Relaxed structures from a DFT study of these cases:
- HfCl4 adsorbed on a full inhibitor layer of trimethoxy(propyl)silane (bound by Si(nPr)(OMe)3 + H* → SiC5H13O2* + CH4O; 2.8 per nm²), less one molecule per cell, on amorphous SiO2 with 4.1 OH per nm²
- the reaction O-H* + HfCl4 → O-HfCl3* + HCl at a full inhibitor layer of trimethoxy(propyl)silane (bound by Si(nPr)(OMe)3 + H* → SiC5H13O2* + CH4O; 2.8 per nm²), less one molecule per cell, on amorphous SiO2 with 4.1 OH per nm²
- the reaction O-[C5H13O2Si]* + HfCl4 → O-HfCl3* + [C5H13O2Si]Cl at a full inhibitor layer of trimethoxy(propyl)silane (bound by Si(nPr)(OMe)3 + H* → SiC5H13O2* + CH4O; 2.8 per nm²) on amorphous SiO2 with 4.1 OH per nm²
- the reaction O-[C5H13O2Si]* + HfCl4 → O-HfCl3* + [C5H13O2Si]Cl at a full inhibitor layer of trimethoxy(propyl)silane (bound by Si(nPr)(OMe)3 + H* → SiC5H13O2* + CH4O; 2.8 per nm²), less one molecule per cell, on amorphous SiO2 with 4.1 OH per nm²
- the reaction O-H* + HfCl4 → O-HfCl3* + HCl at a full inhibitor layer of trimethoxy(propyl)silane (bound by Si(nPr)(OMe)3 + H* → SiC5H13O2* + CH4O; 2.8 per nm²) on amorphous SiO2 with 4.1 OH per nm²
- HfCl4 adsorbed on a full inhibitor layer of trimethoxy(propyl)silane (bound by Si(nPr)(OMe)3 + H* → SiC5H13O2* + CH4O; 2.8 per nm²) on amorphous SiO2 with 4.1 OH per nm²

They can include metastable forms and reference structures, such as a clean host or a free molecule. Learned potentials proposed many of the starting structures, and made any amorphous part.

A slab (C15H48O66Si32), relaxed in r2SCAN+rVV10 with the first 34 atoms held:
161
Lattice="12.0481 0 0 -0.1842 12.0409 0 0 0 30" pbc="T T F"
H 6.495 8.504 6
H 1.397 2.37 6.221
H 5.891 4.253 6.189
H 11.44 11.547 6.235
O 0.269 11.591 6.618
O 0.771 2.226 6.933
O 8.161 3.645 7.092
H 10.633 4.226 7.212
Si 6.606 3.958 7.436
Si 6.571 8.685 7.449
Si 0.771 0.764 7.654
O 7.192 10.182 7.744
H 2.94 4.14 7.884
Si 9.444 3.98 8.027
O 5.941 2.668 8.148
O 7.549 7.546 8.092
O 5.076 8.57 8.086
O 2.237 0.405 8.21
O 6.488 5.182 8.481
O 9.145 0.083 8.704
O 11.695 0.874 8.784
O 9.067 5.368 8.81
O 3.884 10.753 8.875
O 9.703 2.679 8.951
Si 7.654 6.183 8.968
Si 7.948 10.878 9.001
Si 3.326 0.06 9.346
Si 10.2 1.178 9.301
Si 4.285 9.267 9.312
O 8.806 9.659 9.647
O 2.968 8.441 9.835
O 6.863 11.426 10.101
O 5.329 9.28 10.562
O 2.308 11.819 10.685
Si 3.009 4.303 9.327
O 3.024 5.898 9.473
O 4.469 1.161 9.658
Si 5.356 2.514 9.659
O 4.369 3.739 9.989
O 1.782 3.615 10.135
O 7.304 6.463 10.517
Si 2.849 7.027 10.582
O 6.53 2.622 10.775
O 10.354 1.111 10.903
Si 9.19 9.473 11.219
O 1.406 6.786 11.293
O 10.664 10.026 11.501
O 11.725 3.305 11.563
O 4.121 7.048 11.603
O 9.026 3.179 11.743
Si 1.293 3.331 11.654
O 9.011 7.958 11.736
Si 7.111 11.485 11.719
Si 10.444 2.383 11.917
Si 4.981 8.406 11.918
O 7.948 0.868 12.043
Si 7.595 2.442 11.98
Si 7.672 7.067 11.964
Si 1.981 0.308 12.115
O 8.165 10.345 12.102
O 1.956 1.938 12.19
O 0.298 11.84 12.331
O 6.408 7.947 12.527
O 1.739 4.573 12.635
Si 1.2 6.111 12.76
Si 11.4 10.636 12.803
O 5.903 11.299 12.789
O 4.01 9.291 12.863
O 7.986 5.908 13.026
O 2.716 11.642 13.246
O 0.232 9.38 13.329
O 10.727 1.844 13.403
O 11.757 6.073 13.401
O 7.046 2.805 13.458
O 1.955 7.197 13.724
Si 3.341 10.313 13.93
O 10.367 11.292 13.881
Si 1.14 8.494 14.331
Si 5.915 11.34 14.435
Si 10.249 0.747 14.486
O 9.346 4.17 14.461
Si 8.618 5.623 14.486
H 4.798 7.634 14.646
O 8.704 1.07 14.819
Si 7.332 1.958 14.838
H 0.968 2.574 14.791
O 9.717 6.777 14.848
O 6.195 0.809 14.949
Si 11.305 6.505 14.923
O 2.285 9.495 14.855
O 4.478 10.801 14.946
H 2.495 1.721 15.149
H 10.085 4.043 15.068
O 7.011 10.347 15.093
H 9.656 9.299 15.338
O 0.1 7.829 15.385
C 1.771 2.45 15.525
H 2.272 3.412 15.649
O 7.473 5.58 15.631
C 4.955 7.585 15.723
O 11.069 0.964 15.848
H 7.083 6.454 15.883
H 7.193 3.858 16.024
O 11.635 5.292 15.955
O 6.313 7.899 16.04
O 7.169 2.891 16.13
H 4.757 6.568 16.058
H 4.261 8.266 16.218
Si 6.914 9.393 16.431
C 9.624 9.53 16.401
H 9.739 10.606 16.533
O 0.679 11.397 16.643
O 1.249 2.051 16.788
H 2.377 6.473 16.859
H 10.44 9.012 16.901
Si 0.192 0.82 16.968
O 8.4 9.085 16.983
H 9.442 2.952 17.23
H 2.677 11.242 17.197
H 1.695 9.771 17.359
H 8.968 4.646 17.495
H 4.809 10.081 17.45
C 1.694 10.855 17.48
H 9.148 0.317 17.632
Si 11.66 5.338 17.613
C 5.858 10.133 17.76
H 6.079 11.204 17.848
C 9.486 3.787 17.93
C 2.217 6.445 17.943
O 10.884 6.748 17.902
H 1.772 4.312 17.987
O 10.843 4.088 18.247
H 1.707 7.383 18.192
C 1.318 5.258 18.299
H 4.113 5.486 18.387
H 4.179 7.25 18.434
H 1.513 11.086 18.535
C 9.217 0.12 18.705
C 11.647 0.893 18.718
C 3.557 6.385 18.665
H 10.764 10.875 18.728
H 8.967 3.498 18.845
H 11.244 1.89 18.914
H 8.362 11.332 18.936
H 9.549 7.872 18.956
H 5.96 8.358 19.002
C 6.029 9.445 19.121
C 10.461 11.846 19.136
H 8.846 1.01 19.218
C 10.349 7.157 19.152
H 0.505 0.832 19.334
H 1.217 5.188 19.39
H 7.038 9.633 19.501
H 9.94 6.306 19.707
H 3.411 6.36 19.747
H 11.12 7.637 19.762
H 3.982 9.685 19.785
C 4.993 9.911 20.136
H 10.481 11.732 20.225
H 5.055 10.992 20.285
H 5.128 9.427 21.105

A slab (C15H48O66Si32), relaxed in r2SCAN+rVV10 with the first 34 atoms held:
161
Lattice="12.0481 0 0 -0.1842 12.0409 0 0 0 30" pbc="T T F"
H 6.495 8.504 6
H 1.397 2.37 6.221
H 5.891 4.253 6.189
H 11.44 11.547 6.235
O 0.269 11.591 6.618
O 0.771 2.226 6.933
O 8.161 3.645 7.092
H 10.633 4.226 7.212
Si 6.606 3.958 7.436
Si 6.571 8.685 7.449
Si 0.771 0.764 7.654
O 7.192 10.182 7.744
H 2.94 4.14 7.884
Si 9.444 3.98 8.027
O 5.941 2.668 8.148
O 7.549 7.546 8.092
O 5.076 8.57 8.086
O 2.237 0.405 8.21
O 6.488 5.182 8.481
O 9.145 0.083 8.704
O 11.695 0.874 8.784
O 9.067 5.368 8.81
O 3.884 10.753 8.875
O 9.703 2.679 8.951
Si 7.654 6.183 8.968
Si 7.948 10.878 9.001
Si 3.326 0.06 9.346
Si 10.2 1.178 9.301
Si 4.285 9.267 9.312
O 8.806 9.659 9.647
O 2.968 8.441 9.835
O 6.863 11.426 10.101
O 5.329 9.28 10.562
O 2.308 11.819 10.685
Si 3.012 4.308 9.327
O 3.027 5.902 9.476
O 4.469 1.162 9.659
Si 5.358 2.514 9.661
O 4.37 3.739 9.989
O 1.782 3.625 10.134
O 7.324 6.457 10.524
Si 2.845 7.029 10.587
O 6.534 2.621 10.776
O 10.354 1.105 10.904
Si 9.191 9.482 11.218
O 1.399 6.786 11.292
O 10.66 10.059 11.483
O 11.726 3.304 11.557
O 4.117 7.051 11.609
Si 1.299 3.342 11.654
O 9.026 7.967 11.734
Si 7.111 11.489 11.718
O 9.03 3.185 11.758
Si 10.446 2.379 11.903
Si 4.985 8.405 11.921
O 7.961 0.869 12.038
Si 7.593 2.439 11.988
Si 7.692 7.07 11.972
Si 1.983 0.321 12.11
O 8.159 10.344 12.102
O 1.97 1.952 12.185
O 0.29 11.884 12.324
O 6.414 7.939 12.521
O 1.73 4.583 12.639
Si 1.185 6.121 12.765
Si 11.393 10.671 12.785
O 5.898 11.314 12.781
O 4.013 9.296 12.861
O 8.038 5.932 13.046
O 2.714 11.645 13.234
O 0.237 9.421 13.3
O 10.707 1.903 13.42
O 11.745 6.058 13.421
O 7.036 2.79 13.462
O 1.926 7.226 13.717
Si 3.34 10.32 13.925
O 10.35 11.328 13.852
H 10.094 3.883 14.259
Si 1.119 8.532 14.321
Si 5.917 11.335 14.43
Si 10.253 0.77 14.495
Si 8.611 5.61 14.53
O 9.251 4.126 14.648
H 4.489 7.802 14.677
O 8.714 1.092 14.843
H 1.398 1.902 14.84
Si 7.329 1.964 14.859
O 9.737 6.727 14.919
O 2.271 9.524 14.852
O 4.474 10.81 14.941
O 6.209 0.796 14.959
Si 11.332 6.504 14.96
O 7 10.316 15.064
H 2.903 1.156 15.444
O 0.063 7.883 15.359
H 9.733 9.383 15.431
O 7.421 5.571 15.62
C 2.103 1.861 15.677
C 4.796 7.547 15.688
O 11.131 0.959 15.818
H 2.538 2.854 15.805
H 6.974 6.436 15.799
H 4.672 6.474 15.824
O 6.174 7.858 15.887
O 11.782 5.341 15.984
O 7.107 2.886 16.148
H 7.157 3.854 16.053
H 4.161 8.075 16.402
Si 6.843 9.296 16.35
H 2.671 5.314 16.481
C 9.542 9.469 16.5
O 0.247 11.013 16.736
O 8.311 8.84 16.846
H 9.531 10.526 16.772
O 1.449 1.496 16.885
Si 0.12 0.561 17.009
H 10.341 8.966 17.041
H 9.015 3.702 17.408
H 9.012 0.474 17.501
H 0.829 9.186 17.453
H 4.792 10.03 17.474
H 2.098 10.436 17.487
H 4.901 5.271 17.65
Si 11.895 5.27 17.626
C 2.717 5.372 17.575
C 1.032 10.242 17.64
C 5.86 10.089 17.711
H 6.094 11.16 17.699
H 4.092 3.711 17.8
H 9.13 5.425 17.835
H 2.682 6.441 17.819
H 1.544 3.589 17.952
C 9.397 4.409 18.143
C 4.027 4.768 18.069
O 11.545 6.813 18.064
C 1.498 4.662 18.172
O 10.81 4.248 18.272
C 9.01 0.508 18.593
H 6.297 7.404 18.577
C 11.532 0.867 18.717
H 0.778 10.465 18.682
H 11.303 1.936 18.795
H 8.81 1.544 18.873
H 10.301 11.016 18.945
H 7.992 11.94 18.949
H 4.655 7.909 18.981
H 8.937 4.203 19.111
C 6.122 9.507 19.108
C 10.331 0.033 19.186
H 4.098 4.837 19.157
C 5.709 8.046 19.238
H 1.527 4.736 19.267
H 10.536 8.045 19.346
H 7.185 9.603 19.348
H 0.34 0.705 19.383
C 11.239 7.211 19.39
H 5.582 10.104 19.85
H 0.096 7.541 19.908
H 10.781 6.398 19.962
H 10.263 0.085 20.278
H 5.849 7.683 20.258

A slab (C15H48O66Si32), relaxed in r2SCAN+rVV10 with the first 34 atoms held:
161
Lattice="12.0481 0 0 -0.1842 12.0409 0 0 0 30" pbc="T T F"
H 6.495 8.504 6
H 1.397 2.37 6.221
H 5.891 4.253 6.189
H 11.44 11.547 6.236
O 0.269 11.591 6.618
O 0.771 2.226 6.933
O 8.161 3.645 7.092
H 10.633 4.226 7.212
Si 6.606 3.958 7.436
Si 6.571 8.685 7.449
Si 0.771 0.764 7.654
O 7.192 10.182 7.744
H 2.94 4.14 7.884
Si 9.444 3.98 8.027
O 5.941 2.668 8.148
O 7.549 7.546 8.092
O 5.076 8.57 8.086
O 2.237 0.405 8.21
O 6.488 5.182 8.481
O 9.145 0.083 8.704
O 11.695 0.874 8.784
O 9.067 5.368 8.81
O 3.884 10.753 8.875
O 9.703 2.679 8.951
Si 7.654 6.183 8.968
Si 7.948 10.878 9.001
Si 3.326 0.06 9.346
Si 10.2 1.178 9.301
Si 4.285 9.267 9.312
O 8.806 9.659 9.647
O 2.968 8.441 9.835
O 6.863 11.426 10.101
O 5.329 9.28 10.562
O 2.308 11.819 10.685
Si 3.012 4.303 9.327
O 3.032 5.898 9.465
O 4.469 1.16 9.658
Si 5.358 2.512 9.66
O 4.371 3.737 9.99
O 1.786 3.621 10.142
O 7.305 6.464 10.517
Si 2.857 7.024 10.577
O 6.531 2.618 10.777
O 10.351 1.107 10.903
Si 9.191 9.473 11.218
O 1.412 6.786 11.28
O 10.665 10.03 11.494
O 11.723 3.297 11.559
O 4.13 7.044 11.596
O 9.027 3.177 11.746
Si 1.291 3.332 11.658
O 9.016 7.957 11.732
Si 7.111 11.484 11.718
Si 10.442 2.378 11.918
Si 4.985 8.402 11.92
O 7.948 0.866 12.05
Si 7.595 2.44 11.984
Si 7.676 7.069 11.962
Si 1.983 0.307 12.115
O 8.165 10.344 12.1
O 1.959 1.939 12.193
O 0.298 11.847 12.337
O 6.414 7.949 12.526
O 1.715 4.578 12.644
Si 1.186 6.122 12.746
Si 11.396 10.64 12.798
O 5.9 11.298 12.784
O 4.015 9.274 12.875
O 7.983 5.912 13.027
O 2.722 11.628 13.237
O 0.233 9.387 13.322
O 10.726 1.843 13.406
O 11.728 6.118 13.356
O 7.045 2.802 13.462
O 1.939 7.201 13.72
Si 3.347 10.304 13.932
O 10.355 11.288 13.873
Si 1.132 8.502 14.331
Si 5.923 11.335 14.431
Si 10.251 0.743 14.489
O 9.317 4.183 14.49
Si 8.598 5.642 14.497
O 8.713 1.08 14.837
Si 7.335 1.96 14.845
H 1.217 2.278 14.805
Si 11.29 6.522 14.889
O 9.704 6.792 14.852
O 2.282 9.498 14.857
O 4.485 10.797 14.946
O 6.203 0.803 14.952
H 10.102 4.08 15.04
H 4.482 7.563 14.983
O 7.031 10.343 15.072
H 2.63 1.26 15.202
O 0.084 7.838 15.379
C 1.982 2.065 15.558
O 7.44 5.609 15.629
H 2.589 2.961 15.698
H 9.891 9.842 15.72
O 11.098 0.942 15.836
H 7.006 6.468 15.846
O 11.64 5.276 15.875
H 7.179 3.862 16.026
C 4.808 7.674 16.018
O 7.161 2.895 16.136
O 6.212 7.929 16.06
Si 6.945 9.37 16.396
H 4.24 8.481 16.484
H 4.614 6.741 16.55
O 0.477 11.145 16.647
O 1.387 1.727 16.806
O 8.423 8.87 16.821
C 9.614 9.65 16.756
Si 0.181 0.642 16.966
H 9.517 2.964 17.152
H 10.414 9.083 17.23
H 9.491 10.607 17.276
H 2.095 5.871 17.414
H 1.121 9.357 17.407
H 2.35 10.643 17.391
H 5.073 10.57 17.422
H 9.111 4.648 17.541
Si 11.802 5.264 17.522
C 1.292 10.424 17.561
H 1.893 4.15 17.707
C 6.06 10.244 17.771
C 9.627 3.751 17.899
C 1.527 5.14 18.003
O 11.105 6.669 17.979
H 6.603 11.173 17.989
O 11.01 3.993 18.155
H 10.684 1.447 18.639
H 1.042 10.667 18.6
C 11.579 0.82 18.694
H 9.147 3.424 18.823
H 9.323 7.289 18.78
H 5.435 8.454 18.816
C 5.917 9.409 19.049
C 10.29 6.909 19.116
H 11.053 11.883 19.055
H 0.909 2.366 19.271
H 3.851 5.961 19.321
H 6.91 9.155 19.431
C 1.774 5.369 19.498
H 3.619 4.241 19.626
C 0.51 1.443 19.697
H 10.137 5.999 19.704
H 1.371 0.781 19.842
H 1.41 6.363 19.78
H 10.767 7.66 19.751
H 4.106 10.354 19.771
C 3.245 5.237 19.872
H 1.184 4.653 20.08
C 5.115 10.128 20.126
H 5.585 11.076 20.394
H 11.083 2.453 20.908
H 3.407 5.406 20.938
C 11.903 1.742 21.038
H 5.025 9.527 21.032
H 11.488 0.836 21.489
H 0.566 2.174 21.746

A slab (C15H48O66Si32), relaxed in r2SCAN+rVV10 with the first 34 atoms held:
161
Lattice="12.0481 0 0 -0.1842 12.0409 0 0 0 30" pbc="T T F"
H 6.495 8.504 6
H 1.397 2.37 6.221
H 5.891 4.253 6.189
H 11.44 11.547 6.235
O 0.269 11.591 6.618
O 0.771 2.226 6.933
O 8.161 3.645 7.092
H 10.633 4.226 7.212
Si 6.606 3.958 7.436
Si 6.571 8.685 7.449
Si 0.771 0.764 7.654
O 7.192 10.182 7.744
H 2.94 4.14 7.884
Si 9.444 3.98 8.027
O 5.941 2.668 8.148
O 7.549 7.546 8.092
O 5.076 8.57 8.086
O 2.237 0.405 8.21
O 6.488 5.182 8.481
O 9.145 0.083 8.704
O 11.695 0.874 8.784
O 9.067 5.368 8.81
O 3.884 10.753 8.875
O 9.703 2.679 8.951
Si 7.654 6.183 8.968
Si 7.948 10.878 9.001
Si 3.326 0.06 9.346
Si 10.2 1.178 9.301
Si 4.285 9.267 9.312
O 8.806 9.659 9.647
O 2.968 8.441 9.835
O 6.863 11.426 10.101
O 5.329 9.28 10.562
O 2.308 11.819 10.685
Si 3.011 4.3 9.328
O 3.012 5.895 9.475
O 4.467 1.163 9.659
Si 5.357 2.515 9.659
O 4.375 3.744 9.988
O 1.792 3.599 10.138
O 7.311 6.459 10.52
Si 2.846 7.026 10.583
O 6.535 2.618 10.771
O 10.361 1.114 10.903
Si 9.187 9.478 11.221
O 1.405 6.785 11.3
O 10.661 10.032 11.508
O 11.733 3.309 11.566
O 4.123 7.045 11.599
O 9.033 3.184 11.737
Si 1.302 3.326 11.659
O 9.016 7.962 11.732
Si 7.108 11.493 11.716
Si 10.45 2.388 11.916
Si 4.985 8.4 11.918
O 7.957 0.871 12.045
Si 7.602 2.445 11.975
Si 7.68 7.069 11.964
Si 1.987 0.298 12.12
O 8.153 10.345 12.1
O 1.954 1.929 12.2
O 0.31 11.82 12.353
O 6.413 7.942 12.523
O 1.757 4.57 12.634
Si 1.213 6.106 12.769
Si 11.388 10.633 12.819
O 5.881 11.328 12.766
O 4.021 9.275 12.878
O 8.006 5.922 13.035
O 2.737 11.629 13.237
O 10.728 1.853 13.403
O 7.048 2.816 13.449
O 11.781 6.041 13.437
O 0.19 9.365 13.37
O 1.958 7.209 13.721
Si 3.353 10.304 13.935
O 10.345 11.305 13.875
Si 1.135 8.491 14.35
Si 5.913 11.362 14.412
Si 10.249 0.76 14.489
O 9.336 4.178 14.474
Si 8.628 5.64 14.498
O 8.709 1.101 14.837
Si 7.329 1.979 14.835
H 4.503 7.559 14.809
O 6.19 0.828 14.936
H 1.447 2.013 14.86
O 9.745 6.774 14.872
O 2.279 9.505 14.857
Si 11.328 6.474 14.957
O 7.039 10.379 15.022
O 4.492 10.799 14.95
H 10.071 4.039 15.081
O 0.131 7.792 15.42
H 9.966 9.396 15.392
H 2.806 1.038 15.481
O 7.474 5.615 15.636
C 2.122 1.859 15.708
O 11.099 0.97 15.834
H 2.71 2.768 15.85
H 7.023 6.48 15.801
C 4.839 7.62 15.845
O 6.23 7.931 15.888
H 7.163 3.882 16.012
O 11.605 5.268 16.006
O 7.146 2.915 16.123
H 4.694 6.649 16.318
Si 6.953 9.354 16.303
H 4.243 8.367 16.371
C 9.656 9.539 16.424
H 9.551 10.61 16.615
O 8.44 8.847 16.673
O 0.346 11.075 16.654
H 2.323 6.352 16.789
O 1.396 1.604 16.905
Si 0.127 0.586 16.997
H 9.655 2.816 17.023
H 10.421 9.132 17.085
H 0.921 9.236 17.335
H 8.997 4.428 17.391
H 2.18 10.486 17.437
H 1.726 3.952 17.639
C 1.112 10.285 17.556
Si 11.76 5.213 17.665
H 5.037 10.053 17.687
H 6.305 11.246 17.685
C 9.571 3.589 17.79
H 3.483 5.569 17.841
C 2.474 5.994 17.815
C 6.126 10.167 17.757
H 9.187 6.875 17.872
C 1.46 4.89 18.137
O 10.864 3.985 18.232
O 11.226 6.643 18.249
H 9.418 0.331 18.265
H 3.074 7.974 18.494
H 9.024 3.173 18.636
H 6.894 7.55 18.575
H 0.829 10.473 18.597
C 11.488 0.785 18.701
C 9.893 6.869 18.706
C 2.401 7.165 18.788
H 1.388 7.566 18.842
H 11.361 1.859 18.867
H 10.141 11.008 18.881
C 10.18 0.046 19.001
C 6.627 9.641 19.111
H 1.483 4.664 19.21
H 9.862 7.85 19.182
H 5.3 7.926 19.231
H 7.701 9.832 19.193
C 6.365 8.154 19.317
H 0.213 0.476 19.416
H 9.598 6.11 19.436
H 2.684 6.846 19.794
H 6.149 10.209 19.916
H 6.695 7.827 20.305
C 9.661 0.334 20.404
H 9.486 1.404 20.54
H 8.54 11.852 20.603
H 10.388 0.023 21.158

A slab (C15H48O66Si32), relaxed in r2SCAN+rVV10 with the first 34 atoms held:
161
Lattice="12.0481 0 0 -0.1842 12.0409 0 0 0 30" pbc="T T F"
H 6.495 8.504 6
H 1.397 2.37 6.221
H 5.891 4.253 6.189
H 11.44 11.547 6.235
O 0.269 11.591 6.618
O 0.771 2.226 6.933
O 8.161 3.645 7.092
H 10.633 4.226 7.212
Si 6.606 3.958 7.436
Si 6.571 8.685 7.449
Si 0.771 0.764 7.654
O 7.192 10.182 7.744
H 2.94 4.14 7.884
Si 9.444 3.98 8.027
O 5.941 2.668 8.148
O 7.549 7.546 8.092
O 5.076 8.57 8.086
O 2.237 0.405 8.21
O 6.488 5.182 8.481
O 9.145 0.083 8.704
O 11.695 0.874 8.784
O 9.067 5.368 8.81
O 3.884 10.753 8.875
O 9.703 2.679 8.951
Si 7.654 6.183 8.968
Si 7.948 10.878 9.001
Si 3.326 0.06 9.346
Si 10.2 1.178 9.301
Si 4.285 9.267 9.312
O 8.806 9.659 9.647
O 2.968 8.441 9.835
O 6.863 11.426 10.101
O 5.329 9.28 10.562
O 2.308 11.819 10.685
Si 3.011 4.305 9.328
O 3.037 5.9 9.474
O 4.473 1.159 9.66
Si 5.361 2.513 9.664
O 4.366 3.733 9.991
O 1.776 3.634 10.137
O 7.302 6.465 10.515
Si 2.857 7.028 10.584
O 6.527 2.626 10.792
O 10.352 1.105 10.902
Si 9.183 9.472 11.219
O 1.414 6.792 11.291
O 10.658 10.032 11.478
O 11.726 3.288 11.579
O 4.124 7.053 11.61
Si 1.293 3.336 11.656
O 9.013 7.956 11.735
Si 7.108 11.488 11.719
O 9.036 3.172 11.76
Si 10.447 2.364 11.932
Si 4.987 8.408 11.925
O 7.956 0.866 12.036
Si 7.602 2.438 11.994
Si 7.674 7.064 11.962
Si 1.977 0.317 12.106
O 8.155 10.341 12.103
O 1.977 1.948 12.177
O 0.284 11.874 12.306
O 6.415 7.946 12.527
O 1.722 4.579 12.644
Si 1.188 6.119 12.755
Si 11.419 10.636 12.763
O 5.893 11.328 12.787
O 4.024 9.288 12.884
O 7.982 5.891 13.013
O 0.316 9.401 13.221
O 2.701 11.636 13.236
O 10.733 1.804 13.412
O 11.731 6.113 13.362
O 7.077 2.786 13.486
O 1.942 7.191 13.739
Si 3.34 10.322 13.93
O 10.399 11.237 13.885
Si 1.142 8.52 14.292
Si 5.909 11.355 14.435
Si 10.273 0.691 14.49
O 9.381 4.202 14.477
Si 8.607 5.633 14.481
H 1.104 2.25 14.589
O 8.724 0.997 14.811
O 9.683 6.817 14.817
Si 7.385 1.932 14.86
Si 11.271 6.568 14.874
H 4.387 7.416 14.883
O 2.279 9.508 14.858
O 4.462 10.838 14.948
O 6.214 0.814 14.979
H 2.581 1.4 15.119
O 6.987 10.329 15.062
H 10.054 4.074 15.156
H 2.432 3.156 15.332
O 0.031 7.923 15.309
C 1.886 2.212 15.353
O 7.455 5.57 15.616
H 6.979 6.415 15.796
O 11.099 0.879 15.851
C 4.742 7.57 15.903
O 6.138 7.862 15.887
O 11.639 5.421 15.953
H 10.163 9.402 15.996
H 7.279 3.826 16.06
O 7.317 2.859 16.165
Si 6.865 9.278 16.321
H 4.168 8.379 16.359
H 4.586 6.652 16.474
O 1.315 2.045 16.646
O 8.341 8.754 16.712
C 9.476 9.603 16.817
H 9.201 10.662 16.791
O 0.76 11.427 16.792
Si 0.235 0.861 16.961
H 2.325 5.807 16.992
H 2.34 10.2 17.212
H 1.987 4.119 17.304
H 4.992 10.431 17.405
H 2.675 11.922 17.468
H 9.299 5.094 17.553
Si 0.026 5.502 17.555
C 1.917 11.138 17.57
C 1.828 5.127 17.696
H 0.131 8.931 17.683
C 5.967 10.062 17.741
H 9.975 9.39 17.763
H 1.531 7.883 17.943
H 6.526 10.959 18.041
O 11.702 6.98 18.142
O 11.134 4.426 18.325
C 0.511 8.101 18.278
H 9.625 0.486 18.359
C 9.717 4.567 18.417
H 9.274 3.571 18.461
H 5.29 8.207 18.632
H 1.66 11.031 18.63
C 11.65 1.164 18.666
H 11.421 2.232 18.742
C 5.793 9.129 18.946
H 3.549 5.235 18.992
H 10.499 11.303 19.026
C 10.436 0.327 19.078
C 2.458 5.237 19.091
H 9.455 5.124 19.319
H 0.549 8.395 19.33
H 6.776 8.819 19.314
H 0.427 0.996 19.37
H 2.318 3.133 19.571
H 2.199 6.194 19.556
H 4.001 10.063 19.722
C 2.039 4.095 20.009
C 4.996 9.774 20.072
H 0.958 4.083 20.16
H 5.49 10.679 20.434
C 9.942 0.665 20.479
H 9.664 1.72 20.548
H 9.071 0.068 20.754
H 4.871 9.096 20.919
H 2.521 4.177 20.985
H 10.722 0.483 21.222
